Relaxed structures: In0.0625Al0.1875Ga0.75N/GaN on ZnO(0001)

Each layer is strained to the substrate's lattice, and an alloy is one quasirandom cell.

Bulk In0.0625Al0.1875Ga0.75N, strained in its (0001) plane (3 Al, 12 Ga, 1 In and 16 N atoms), relaxed in r2SCAN+rVV10:
32
Lattice="6.456 0 0 -3.228 5.5911 0 0 0 10.2942" pbc="T T T"
N 1.749 0.893 0.618
N 4.708 0.896 0.63
N -0.003 3.847 0.593
N 3.23 3.685 0.676
In 0.004 1.864 1.268
Al 3.226 1.854 1.274
Ga -1.608 4.665 1.277
Ga 1.607 4.663 1.276
N 3.224 1.903 3.197
N -1.646 4.641 3.248
N 1.646 4.638 3.253
N 0.003 1.867 3.392
Al 3.231 3.723 3.836
Ga 1.633 0.924 3.886
Ga 4.822 0.927 3.872
Ga -0.003 3.746 3.898
N 3.266 3.746 5.746
N 1.624 0.888 5.842
N 4.832 0.928 5.82
N -0.034 3.756 5.852
Ga 0 1.861 6.422
Ga 3.228 1.878 6.413
Al -1.627 4.653 6.409
Ga 1.63 4.652 6.412
N -1.632 4.653 8.305
N -0.001 1.859 8.396
N 3.228 1.877 8.355
N 1.629 4.654 8.361
Ga -0.007 3.752 8.948
Ga 1.635 0.914 8.962
Ga 4.82 0.922 8.976
Ga 3.233 3.727 8.999

A superlattice of the two layers (5 Al, 41 Ga, 2 In and 48 N atoms), relaxed in r2SCAN:
96
Lattice="6.456 0 0 -3.228 5.5911 0 0 0 30.8781" pbc="T T T"
N 1.752 0.897 0.635
N 4.709 0.897 0.639
N 0.002 3.845 0.61
N 3.229 3.683 0.682
In 0.004 1.862 1.281
Al 3.229 1.855 1.285
Ga -1.608 4.664 1.282
Ga 1.611 4.663 1.285
N 3.227 1.904 3.205
N -1.645 4.641 3.252
N 1.649 4.639 3.26
N 0.005 1.867 3.401
Al 3.233 3.724 3.843
Ga 1.636 0.924 3.892
Ga 4.824 0.928 3.881
Ga -0.001 3.748 3.902
N 3.268 3.747 5.75
N 1.625 0.888 5.845
N 4.833 0.929 5.825
N -0.033 3.758 5.854
Ga 0.002 1.862 6.422
Ga 3.228 1.879 6.414
Al -1.625 4.654 6.411
Ga 1.631 4.653 6.414
N -1.631 4.653 8.305
N 0 1.86 8.394
N 3.228 1.878 8.354
N 1.63 4.654 8.36
Ga -0.007 3.753 8.947
Ga 1.635 0.915 8.961
Ga 4.82 0.922 8.972
Ga 3.234 3.727 8.997
N 1.749 0.893 10.909
N 4.706 0.896 10.917
N -0.004 3.848 10.885
N 3.229 3.685 10.966
In 0.001 1.863 11.555
Al 3.226 1.854 11.562
Ga -1.61 4.665 11.569
Ga 1.607 4.664 11.565
N 3.226 1.904 13.482
N -1.65 4.64 13.541
N 1.647 4.639 13.538
N -0.001 1.865 13.676
Al 3.226 3.72 14.125
Ga 1.633 0.927 14.167
Ga 4.82 0.926 14.164
Ga -0.001 3.745 14.178
N 3.226 3.723 16.036
N 1.624 0.927 16.117
N 4.829 0.927 16.116
N -0.002 3.738 16.125
Ga -0.002 1.862 16.708
Ga 3.227 1.872 16.722
Ga -1.626 4.654 16.717
Ga 1.622 4.654 16.717
N -0.001 1.863 18.669
N 3.227 1.869 18.676
N -1.621 4.657 18.674
N 1.618 4.657 18.674
Ga 1.612 0.932 19.286
Ga 4.842 0.932 19.286
Ga -0.001 3.726 19.284
Ga 3.227 3.727 19.298
N 1.613 0.932 21.244
N 4.841 0.932 21.244
N -0.001 3.728 21.242
N 3.227 3.727 21.252
Ga -0.001 1.864 21.86
Ga 3.227 1.862 21.861
Ga -1.613 4.66 21.861
Ga 1.611 4.66 21.861
N 0 1.864 23.816
N 3.228 1.862 23.817
N -1.612 4.66 23.818
N 1.612 4.66 23.817
Ga 1.612 0.932 24.433
Ga 4.843 0.932 24.433
Ga 0 3.726 24.435
Ga 3.228 3.728 24.426
N 1.612 0.933 26.389
N 4.845 0.933 26.389
N 0 3.725 26.394
N 3.228 3.728 26.377
Ga 0 1.862 27.016
Ga 3.228 1.868 26.993
Ga -1.619 4.658 26.998
Ga 1.62 4.659 26.998
N 3.229 1.871 28.94
N -1.623 4.657 28.949
N 1.625 4.657 28.949
N 0 1.86 28.987
Ga 1.637 0.922 29.568
Ga 4.82 0.922 29.571
Ga 0.001 3.749 29.553
Ga 3.229 3.722 29.586

A superlattice of the two layers (5 Al, 42 Ga, 1 In and 48 N atoms), relaxed in r2SCAN:
96
Lattice="6.456 0 0 -3.228 5.5911 0 0 0 30.8781" pbc="T T T"
N 0.004 1.866 0.667
N 3.228 1.906 0.686
N -1.648 4.639 0.676
N 1.651 4.636 0.686
Ga 1.614 0.929 1.283
Ga 4.845 0.932 1.274
Ga -0.001 3.729 1.284
Al 3.233 3.73 1.278
N 1.614 0.892 3.245
N 4.848 0.934 3.226
N -0.033 3.747 3.249
N 3.268 3.75 3.176
Ga 3.23 1.876 3.813
Al -1.621 4.655 3.818
Ga 1.629 4.654 3.819
Ga 0.004 1.864 3.85
N -1.625 4.655 5.719
N 0.002 1.861 5.821
N 3.23 1.875 5.763
N 1.629 4.655 5.773
Ga 1.64 0.915 6.383
Ga 4.82 0.922 6.396
Ga 3.236 3.726 6.412
Ga -0.004 3.755 6.372
N 1.751 0.894 8.336
N 4.708 0.897 8.347
N -0.002 3.847 8.313
N 3.231 3.685 8.389
In 0.005 1.864 8.989
Al 3.227 1.855 8.994
Ga -1.609 4.665 8.996
Ga 1.609 4.663 8.996
N 3.224 1.905 10.921
N -1.649 4.641 10.97
N 1.647 4.637 10.976
N 0.003 1.867 11.116
Ga 1.634 0.924 11.612
Ga 4.821 0.927 11.598
Ga -0.003 3.748 11.62
Al 3.23 3.723 11.569
N 4.828 0.927 13.547
N 3.265 3.746 13.487
N 1.624 0.885 13.569
N -0.038 3.759 13.575
Ga -0.001 1.863 14.138
Al -1.624 4.655 14.148
Ga 1.621 4.654 14.147
Ga 3.225 1.873 14.152
N -1.624 4.655 16.049
N -0.003 1.862 16.098
N 3.225 1.868 16.106
N 1.616 4.656 16.102
Ga 1.61 0.924 16.706
Ga 4.841 0.931 16.714
Ga -0.01 3.729 16.703
Ga 3.231 3.73 16.718
N 1.612 0.928 18.667
N 4.84 0.931 18.672
N -0.005 3.729 18.666
N 3.228 3.728 18.675
Ga -0.001 1.864 19.285
Ga 3.225 1.862 19.287
Ga -1.615 4.659 19.291
Ga 1.611 4.658 19.287
N -0.001 1.864 21.245
N 3.226 1.863 21.247
N -1.615 4.659 21.25
N 1.612 4.658 21.247
Ga 1.613 0.932 21.865
Ga 4.841 0.932 21.863
Ga -0.001 3.727 21.865
Ga 3.227 3.727 21.865
N 1.613 0.932 23.824
N 4.842 0.932 23.823
N 0 3.727 23.824
N 3.227 3.727 23.824
Ga -0.001 1.863 24.441
Ga 3.228 1.863 24.441
Ga -1.614 4.659 24.44
Ga 1.613 4.66 24.441
N 0 1.863 26.403
N 3.229 1.863 26.4
N -1.613 4.659 26.4
N 1.614 4.66 26.4
Ga 1.616 0.932 27.017
Ga 4.841 0.931 27.019
Ga 0.001 3.729 27.017
Ga 3.228 3.727 27.015
N 1.616 0.932 28.979
N 4.842 0.931 28.982
N 0.001 3.728 28.979
N 3.228 3.728 28.97
Ga 0.002 1.865 29.591
Ga 3.228 1.868 29.601
Ga -1.616 4.658 29.594
Ga 1.618 4.656 29.599
